Relaxed structures: I4mm BaSrTi2O6(100) [perovskite (110)] on Cc Cu2SnS3(010)

2 cells of BaSrTi2O6(100) on 2 of Cu2SnS3(010), with [001] along [101]; the film is strained by −2.9% and −3.7% in the plane and +2.3% along its normal. The learned potential PET-MAD placed the film on the substrate, for up to three pairs of terminations. DFT then relaxed up to 6 Å on each side of the interface, with the rest of the substrate held and the rest of the film rigid, and the same atoms of each slab alone.

The interface (14 Ba, 32 Cu, 84 O, 48 S, 16 Sn, 14 Sr and 28 Ti atoms), relaxed in r2SCAN+rVV10:
236
Lattice="-4.3878 6.2501 0 -8.8374 -6.2501 0 0 0 57.6" pbc="T T F"
S -7.597 -0.4 6.847
S -0.985 -0.4 6.847
Cu -9.453 -0.398 7.833
Cu -2.84 -0.398 7.833
Sn -8.854 -6.187 8.927
Sn -6.629 0.063 8.927
S -8.769 -3.705 9.079
S -6.544 2.545 9.079
S -10.976 -0.795 9.246
S -4.363 -0.795 9.246
Cu -10.746 -2.948 9.735
Cu -8.521 3.302 9.735
S -7.689 -0.648 11.143
S -1.076 -0.648 11.143
Cu -9.883 -0.013 11.1
Cu -3.27 -0.013 11.1
Sn -7.655 -3.153 11.206
S -9.787 2.267 11.187
S -3.174 2.267 11.187
Sn -5.431 3.097 11.206
S -11.055 -0.787 12.888
S -4.442 -0.787 12.888
Cu -8.784 -6.192 13.031
Cu -10.978 -3.067 13.002
Cu -4.365 -3.067 13.002
Cu -6.559 0.058 13.031
S -8.861 -3.912 13.146
S -6.636 2.338 13.146
S -5.551 -3.786 14.849
Sn -9.836 -0.037 14.814
Sn -3.223 -0.037 14.814
S -3.326 2.465 14.849
Cu -7.748 -3.054 14.948
S -7.548 -0.773 14.91
Cu -5.523 3.196 14.948
S -5.324 5.477 14.91
Cu -8.861 -6.179 16.818
Cu -6.636 0.071 16.818
S -8.661 -3.898 16.856
S -11.052 -0.66 16.917
S -4.439 -0.661 16.917
S -6.436 2.352 16.856
Sn -10.948 -3.162 16.953
Sn -8.724 3.088 16.953
S -7.748 -0.787 18.62
S -1.136 -0.787 18.62
Cu -7.671 -3.067 18.735
Cu -5.447 3.183 18.735
Cu -9.865 0.058 18.764
Cu -3.253 0.058 18.764
S -5.554 -3.912 18.879
S -3.33 2.338 18.879
Sn -13.142 -0.037 20.547
Sn -6.53 -0.037 20.547
S -8.858 -3.785 20.582
S -10.855 -0.773 20.643
S -4.242 -0.773 20.643
S -6.633 2.465 20.582
Cu -11.054 -3.054 20.681
Cu -4.442 -3.054 20.681
Cu -9.942 0.071 22.551
Cu -3.33 0.071 22.551
S -9.742 2.352 22.589
S -3.13 2.352 22.589
Sn -7.642 -3.162 22.685
S -7.745 -0.661 22.65
S -1.133 -0.66 22.65
Sn -5.417 3.088 22.685
S -11.055 -0.787 24.353
S -4.442 -0.787 24.353
Cu -8.784 -6.192 24.497
Cu -10.978 -3.067 24.468
Cu -4.365 -3.067 24.468
Cu -6.559 0.058 24.497
S -8.856 -3.914 24.6
S -6.655 2.326 24.593
Cu -7.48 -3.089 26.259
S -7.647 -0.815 26.307
Sn -3.202 -0.093 26.274
Sn -9.873 0.137 26.258
S -3.36 2.422 26.27
S -5.329 5.348 26.334
S -5.342 -3.715 26.491
Cu -5.568 3.052 26.456
Cu -6.595 0.558 27.623
Cu -12.938 0.151 27.814
S -8.658 -3.91 28.038
S -4.662 -0.728 28.164
Sn -10.889 -3.093 28.255
S -10.967 -0.646 28.415
S -6.301 2.499 28.542
Sn -8.519 3.326 29.253
Cu -4.816 0.99 29.509
Cu -8.142 -3.12 29.991
S -2.961 2.169 30.199
S -6.061 -3.906 30.399
O -3.427 -2.288 31.057
O -5.31 5.592 31.223
O -9.301 -2.378 31.331
O -5.239 0.555 31.337
Ba -5.333 3.134 31.985
Ba -9.729 0.005 32.333
Sr -3.052 -0.049 32.345
O -7.611 1.492 32.326
Ti -10.608 -3.044 32.445
O -11.847 -1.566 32.375
O -9.676 -4.688 32.626
Ti -8.583 3.178 32.605
Ti -4.324 6.106 32.553
O -5.516 -1.682 32.701
Ti -6.319 0.078 32.667
Sr -7.514 -3.135 32.884
O -3.211 2.3 33.786
O -7.46 3.867 33.835
O -7.684 -0.783 33.899
O -11.823 0.764 33.892
O -9.826 -2.354 34.023
O -9.645 2.244 33.977
O -5.223 5.357 33.971
O -5.463 0.811 34.056
O -3.112 -0.032 35.245
Sr -11.909 -1.58 35.316
Ti -4.131 1.624 35.273
Ba -9.728 -4.704 35.354
O -7.521 -3.138 35.375
Ba -5.31 -1.562 35.418
Ti -8.618 -1.536 35.399
Ti -10.788 1.52 35.359
Sr -7.504 1.561 35.433
O -5.338 3.096 35.409
Ti -6.36 4.678 35.403
O -9.768 -0.053 35.462
O -3.089 2.339 36.709
O -9.703 -2.39 36.831
O -7.524 -0.786 36.764
O -5.278 0.736 36.836
O -11.958 0.764 36.79
O -9.711 2.321 36.796
O -7.523 3.903 36.767
O -5.333 5.453 36.775
O -9.778 -4.738 38.196
Ti -10.794 -3.111 38.219
Sr -7.506 -3.128 38.213
O -11.936 -1.587 38.19
O -5.36 -1.613 38.196
Ti -12.989 0.016 38.219
Ba -9.706 -0.006 38.209
Ti -6.375 0.014 38.219
Sr -3.088 -0.003 38.213
O -7.518 1.538 38.19
Ti -8.571 3.142 38.219
Ba -5.287 3.119 38.209
O -9.729 -2.375 39.608
O -7.53 -0.792 39.64
O -11.936 0.77 39.608
O -5.31 0.75 39.608
O -9.71 2.314 39.641
O -3.112 2.333 39.64
O -7.517 3.895 39.608
O -5.292 5.439 39.641
O -7.533 -3.15 41.043
O -9.763 -0.05 41.05
O -3.115 -0.025 41.043
O -5.344 3.075 41.05
Ba -9.722 -4.693 41.062
Sr -11.91 -1.566 41.067
Ba -5.303 -1.568 41.062
Ti -8.586 -1.546 41.073
Ti -10.778 1.577 41.073
Sr -7.491 1.559 41.067
Ti -4.167 1.579 41.073
Ti -6.359 4.702 41.073
O -9.726 -2.373 42.494
O -7.533 -0.792 42.461
O -11.933 0.77 42.493
O -5.307 0.752 42.494
O -9.713 2.313 42.462
O -3.114 2.333 42.461
O -7.515 3.895 42.493
O -5.294 5.438 42.462
O -9.778 -4.738 43.903
Ti -10.794 -3.111 43.926
Sr -7.506 -3.128 43.92
O -11.936 -1.587 43.897
O -5.36 -1.613 43.903
Ti -12.989 0.016 43.926
Ba -9.706 -0.006 43.916
Ti -6.375 0.014 43.926
Sr -3.088 -0.003 43.92
O -7.518 1.538 43.897
Ti -8.571 3.142 43.926
Ba -5.287 3.119 43.916
O -9.729 -2.375 45.315
O -7.53 -0.792 45.347
O -11.936 0.77 45.315
O -5.31 0.75 45.315
O -9.71 2.314 45.347
O -3.112 2.333 45.347
O -7.517 3.895 45.315
O -5.292 5.439 45.347
Ba -9.732 -4.699 46.732
Sr -11.922 -1.575 46.701
Ba -5.313 -1.574 46.732
O -9.749 -0.037 46.697
Sr -7.503 1.55 46.701
O -5.33 3.088 46.697
O -7.527 -3.142 46.817
Ti -8.666 -1.575 46.779
O -3.108 -0.017 46.817
Ti -10.736 1.567 46.789
Ti -4.247 1.55 46.779
Ti -6.317 4.692 46.789
O -7.522 -0.653 48.063
O -11.93 0.631 48.058
O -3.103 2.472 48.063
O -7.512 3.756 48.058
O -9.658 -2.26 48.296
O -5.239 0.865 48.296
O -9.774 2.214 48.288
O -5.355 5.339 48.288
O -9.741 -4.715 49.509
Sr -7.525 -3.136 49.498
O -5.323 -1.589 49.509
Sr -3.106 -0.011 49.498
Ti -6.609 -0.159 49.553
Ti -12.819 0.137 49.553
Ti -2.191 2.966 49.553
Ti -8.401 3.262 49.553
O -11.929 -1.576 49.824
O -7.511 1.549 49.824
Ba -9.716 -0.022 49.896
Ba -5.297 3.103 49.896
O -7.478 -5.237 50.745
O -3.059 -2.111 50.745
O -7.56 -1.031 50.752
O -3.141 2.094 50.752

The strained slab of I4mm BaSrTi2O6(100) [perovskite (110)] alone (14 Ba, 84 O, 14 Sr and 28 Ti atoms), relaxed in r2SCAN+rVV10:
140
Lattice="-4.3878 6.2501 0 -8.8374 -6.2501 0 0 0 33.6" pbc="T T F"
O -5.559 -3.886 7.125
O -9.457 -2.375 7.127
O -1.141 -0.761 7.125
O -5.039 0.75 7.127
O -11.917 -1.571 8.034
Ba -9.712 -0.005 7.99
O -7.498 1.554 8.034
Ba -5.294 3.12 7.99
O -9.737 -4.699 8.334
Ti -10.613 -2.989 8.296
O -5.318 -1.574 8.334
Ti -6.194 0.136 8.296
Ti -8.794 2.977 8.3
Ti -4.375 6.102 8.3
Sr -7.512 -3.136 8.367
Sr -3.093 -0.01 8.367
O -7.645 -0.814 9.564
O -11.786 0.811 9.555
O -3.226 2.311 9.564
O -7.367 3.936 9.555
O -9.865 -2.319 9.812
O -5.446 0.806 9.812
O -9.549 2.287 9.81
O -5.13 5.412 9.81
O -7.515 -3.133 11.022
O -3.097 -0.008 11.021
Ba -9.722 -4.695 11.116
Ba -5.303 -1.57 11.116
Ti -8.567 -1.509 11.076
Ti -10.821 1.516 11.088
Ti -4.149 1.616 11.076
Ti -6.402 4.641 11.088
Sr -11.913 -1.566 11.153
O -9.738 -0.027 11.169
Sr -7.495 1.559 11.153
O -5.319 3.098 11.169
O -7.5 -0.778 12.477
O -11.942 0.774 12.501
O -3.081 2.347 12.477
O -7.523 3.899 12.501
O -9.68 -2.381 12.576
O -5.261 0.744 12.576
O -9.739 2.334 12.551
O -5.32 5.459 12.551
O -9.773 -4.733 13.929
Sr -7.501 -3.123 13.946
O -11.931 -1.582 13.922
O -5.354 -1.608 13.929
Ba -9.701 -0.001 13.942
Sr -3.082 0.002 13.946
O -7.512 1.543 13.922
Ba -5.282 3.124 13.942
Ti -10.788 -3.106 13.952
Ti -12.984 0.021 13.952
Ti -6.369 0.019 13.952
Ti -8.565 3.147 13.952
O -9.723 -2.37 15.341
O -11.93 0.775 15.341
O -5.304 0.755 15.341
O -7.511 3.9 15.341
O -7.525 -0.787 15.373
O -9.705 2.319 15.373
O -3.106 2.338 15.373
O -5.286 5.444 15.373
Ba -9.716 -4.688 16.795
O -7.528 -3.145 16.776
Sr -11.904 -1.561 16.799
Ba -5.297 -1.563 16.795
Ti -8.58 -1.541 16.805
O -9.757 -0.045 16.782
O -3.109 -0.02 16.776
Ti -10.772 1.581 16.805
Sr -7.485 1.564 16.799
Ti -4.162 1.584 16.805
O -5.339 3.08 16.782
Ti -6.354 4.707 16.805
O -9.72 -2.369 18.227
O -7.527 -0.787 18.194
O -11.928 0.775 18.226
O -5.301 0.756 18.227
O -9.708 2.318 18.195
O -3.108 2.338 18.194
O -7.509 3.9 18.226
O -5.289 5.443 18.195
O -9.773 -4.733 19.636
O -11.931 -1.582 19.629
O -5.354 -1.608 19.636
Ba -9.701 -0.001 19.649
O -7.512 1.543 19.629
Ba -5.282 3.124 19.649
Ti -10.788 -3.106 19.659
Sr -7.501 -3.123 19.653
Ti -12.984 0.021 19.659
Ti -6.369 0.019 19.659
Sr -3.082 0.002 19.653
Ti -8.565 3.147 19.659
O -9.723 -2.37 21.048
O -11.93 0.775 21.047
O -5.304 0.755 21.048
O -7.511 3.9 21.047
O -7.525 -0.787 21.08
O -9.705 2.319 21.08
O -3.106 2.338 21.08
O -5.286 5.444 21.08
Sr -11.916 -1.57 22.434
O -9.743 -0.032 22.43
Sr -7.498 1.555 22.434
O -5.324 3.093 22.43
Ba -9.727 -4.694 22.465
O -7.522 -3.137 22.55
Ti -8.66 -1.57 22.512
Ba -5.308 -1.569 22.465
O -3.103 -0.012 22.55
Ti -10.731 1.572 22.521
Ti -4.241 1.555 22.512
Ti -6.312 4.697 22.521
O -7.516 -0.648 23.796
O -11.925 0.636 23.791
O -3.097 2.477 23.796
O -7.506 3.761 23.791
O -9.652 -2.255 24.028
O -5.233 0.87 24.028
O -9.768 2.219 24.02
O -5.349 5.344 24.02
O -9.736 -4.71 25.241
Sr -7.519 -3.131 25.231
O -5.317 -1.585 25.241
Sr -3.101 -0.006 25.231
Ti -6.604 -0.154 25.286
Ti -12.814 0.142 25.286
Ti -2.185 2.971 25.286
Ti -8.395 3.267 25.286
O -11.924 -1.571 25.557
Ba -9.711 -0.017 25.629
O -7.505 1.555 25.557
Ba -5.292 3.108 25.629
O -7.472 -5.231 26.478
O -3.054 -2.107 26.478
O -7.554 -1.026 26.485
O -3.135 2.099 26.485

The interface (14 Ba, 32 Cu, 84 O, 48 S, 16 Sn, 14 Sr and 28 Ti atoms), relaxed in r2SCAN+rVV10:
236
Lattice="-4.3878 6.2501 0 -8.8374 -6.2501 0 0 0 56" pbc="T T F"
S -8.677 -3.862 6.806
S -10.974 -0.594 6.75
S -4.362 -0.594 6.75
S -6.452 2.388 6.806
Sn -10.728 -2.849 7.427
Sn -4.116 -2.849 7.427
Cu -8.486 -5.966 7.482
Cu -6.261 0.284 7.482
S -7.777 -0.799 8.721
S -1.165 -0.799 8.721
Cu -9.973 -0.039 8.745
Cu -3.36 -0.039 8.745
Cu -7.728 -3.109 8.752
Cu -5.503 3.141 8.752
S -9.98 2.287 8.95
S -3.368 2.287 8.95
Sn -13.149 -0.056 10.631
Sn -6.536 -0.056 10.631
S -8.857 -3.797 10.674
Cu -11.063 -3.06 10.729
Cu -4.45 -3.06 10.729
S -10.859 -0.774 10.738
S -4.247 -0.774 10.738
S -6.633 2.453 10.674
Cu -9.942 0.071 12.635
Cu -3.33 0.071 12.635
S -7.745 -0.661 12.734
S -1.133 -0.66 12.734
S -9.742 2.352 12.672
S -3.13 2.352 12.672
Sn -7.642 -3.162 12.769
Sn -5.417 3.088 12.769
S -11.055 -0.787 14.437
S -4.442 -0.787 14.437
Cu -8.784 -6.192 14.58
Cu -10.978 -3.067 14.551
Cu -4.365 -3.067 14.551
Cu -6.559 0.058 14.58
S -8.861 -3.912 14.695
S -6.636 2.338 14.695
S -5.551 -3.786 16.398
Sn -9.836 -0.037 16.363
Sn -3.223 -0.037 16.363
S -3.326 2.465 16.398
Cu -7.748 -3.054 16.497
S -7.548 -0.773 16.459
Cu -5.523 3.196 16.497
S -5.324 5.477 16.459
Cu -8.861 -6.179 18.367
S -8.661 -3.898 18.405
Cu -6.636 0.071 18.367
S -6.436 2.352 18.405
Sn -10.948 -3.162 18.502
S -11.052 -0.66 18.466
S -4.439 -0.661 18.466
Sn -8.724 3.088 18.502
S -7.748 -0.787 20.169
S -1.136 -0.787 20.169
Cu -7.671 -3.067 20.284
Cu -9.865 0.058 20.313
Cu -3.253 0.058 20.313
Cu -5.447 3.183 20.284
S -5.554 -3.912 20.428
S -3.33 2.338 20.428
S -8.858 -3.785 22.131
Sn -13.142 -0.037 22.096
Sn -6.53 -0.037 22.096
S -6.633 2.465 22.131
Cu -11.054 -3.054 22.23
Cu -4.442 -3.054 22.23
S -10.855 -0.773 22.192
S -4.242 -0.773 22.192
Cu -3.237 0.157 24.036
S -9.804 2.265 24.042
S -7.849 -0.706 24.134
S -1.089 -0.635 24.207
Cu -10.083 -0.007 24.247
S -3.1 2.419 24.165
Sn -5.408 3.101 24.231
Sn -7.677 -3.196 24.286
S -4.504 -0.768 25.685
Cu -4.413 -3.019 25.835
Cu -6.612 0.018 25.909
Cu -8.765 -6.157 26.125
S -6.737 2.292 26.077
S -8.946 -3.905 26.195
S -11.024 -0.772 26.203
Cu -2.23 3.173 26.158
Cu -5.197 3.23 27.418
S -5.647 -3.536 27.682
Sn -3.483 -0.064 27.718
Sn -9.448 0.398 27.739
S -1.208 -0.854 27.767
S -7.392 -0.824 27.884
S -3.278 2.308 28.005
Cu -7.881 -3.065 28.084
O -4.435 -0.587 29.466
O -9.002 -3.658 29.626
O -9.152 0.691 29.801
O -4.362 4.018 30.114
Ba -4.708 -3.061 30.648
Ba -0.314 0.143 30.601
Sr -6.923 0.041 30.907
Sr -2.369 3.142 30.933
O -6.93 -4.654 31.044
O -2.475 -1.538 30.966
O -4.793 1.552 31.033
Ti -8.126 -3.139 31.103
O -9.152 -1.512 31.147
Ti -3.695 -0.012 31.119
Ti -5.586 3.312 31.125
Ti -10.159 0.113 31.243
O -6.778 -2.196 32.217
O -2.413 0.892 32.206
O -11.497 -0.847 32.263
O -7.077 2.267 32.264
O -4.631 -0.766 32.436
O -9.057 -3.874 32.498
O -9.264 0.821 32.6
O -4.898 3.897 32.703
Ti -5.866 -1.57 33.835
O -6.918 0.028 33.805
Ti -7.982 1.642 33.83
O -2.504 3.153 33.797
Sr -6.949 -4.658 33.915
O -4.712 -3.064 33.861
Ba -9.137 -1.526 33.896
Sr -2.54 -1.525 33.89
O -0.301 0.053 33.863
Ba -4.715 1.577 33.872
Ti -1.415 1.575 33.858
Ti -3.622 4.723 33.861
O -6.95 -2.352 35.179
O -11.308 -0.725 35.229
O -2.526 0.783 35.186
O -6.878 2.409 35.218
O -9.183 -3.867 35.286
O -4.757 -0.74 35.279
O -9.086 0.831 35.3
O -4.646 3.955 35.332
O -6.926 -4.642 36.675
Ti -8.069 -3.118 36.704
Ba -4.737 -3.098 36.694
O -9.084 -1.491 36.681
O -2.507 -1.516 36.675
Ti -10.261 0.005 36.704
Sr -6.937 0.025 36.698
Ti -3.65 0.007 36.704
Ba -0.319 0.027 36.694
O -4.665 1.634 36.681
Ti -5.842 3.13 36.704
Sr -2.518 3.15 36.698
O -9.134 -3.854 38.093
O -6.913 -2.311 38.125
O -11.314 -0.749 38.093
O -4.715 -0.729 38.093
O -9.121 0.832 38.126
O -2.495 0.814 38.125
O -6.895 2.376 38.093
O -4.702 3.957 38.126
O -4.681 -3.054 39.535
Ba -9.141 -1.535 39.548
O -6.91 0.046 39.528
O -0.262 0.071 39.535
Ba -4.722 1.59 39.548
O -2.492 3.171 39.528
Sr -6.953 -4.663 39.552
Ti -5.857 -1.558 39.557
Sr -2.534 -1.538 39.552
Ti -8.053 1.57 39.558
Ti -1.439 1.567 39.557
Ti -3.634 4.695 39.558
O -6.911 -2.311 40.946
O -9.118 0.834 40.947
O -2.492 0.814 40.946
O -4.699 3.959 40.947
O -9.136 -3.855 40.979
O -11.316 -0.749 40.978
O -4.718 -0.73 40.979
O -6.898 2.376 40.978
O -6.926 -4.642 42.382
Ti -8.069 -3.118 42.411
Ba -4.737 -3.098 42.401
O -9.084 -1.491 42.388
O -2.507 -1.516 42.382
Ti -10.261 0.005 42.411
Sr -6.937 0.025 42.405
Ti -3.65 0.007 42.411
Ba -0.319 0.027 42.401
O -4.665 1.634 42.388
Ti -5.842 3.13 42.411
Sr -2.518 3.15 42.405
O -9.134 -3.854 43.8
O -6.913 -2.311 43.832
O -11.314 -0.749 43.8
O -4.715 -0.729 43.8
O -9.121 0.832 43.832
O -2.495 0.814 43.832
O -6.895 2.376 43.8
O -4.702 3.957 43.832
Sr -6.94 -4.653 45.186
O -4.695 -3.067 45.182
Ba -9.13 -1.53 45.217
Sr -2.521 -1.528 45.186
O -0.276 0.058 45.182
Ba -4.711 1.595 45.217
Ti -5.778 -1.529 45.264
O -6.916 0.038 45.302
Ti -8.095 1.58 45.274
Ti -1.359 1.596 45.264
O -2.498 3.163 45.302
Ti -3.676 4.705 45.274
O -6.922 -2.451 46.548
O -11.32 -0.61 46.543
O -2.503 0.674 46.548
O -6.901 2.515 46.543
O -9.204 -3.968 46.781
O -4.786 -0.843 46.781
O -9.058 0.932 46.772
O -4.639 4.057 46.772
Ti -7.834 -2.945 48.038
O -9.121 -1.514 47.994
Ti -10.431 -0.116 48.038
Sr -6.918 0.032 47.983
Ti -3.415 0.18 48.038
O -4.702 1.611 47.994
Ti -6.012 3.01 48.038
Sr -2.5 3.157 47.983
O -6.933 -4.653 48.309
O -2.514 -1.528 48.309
Ba -4.727 -3.082 48.381
Ba -0.309 0.043 48.381
O -6.884 -2.073 49.237
O -11.384 -0.992 49.23
O -2.465 1.053 49.237
O -6.966 2.133 49.23
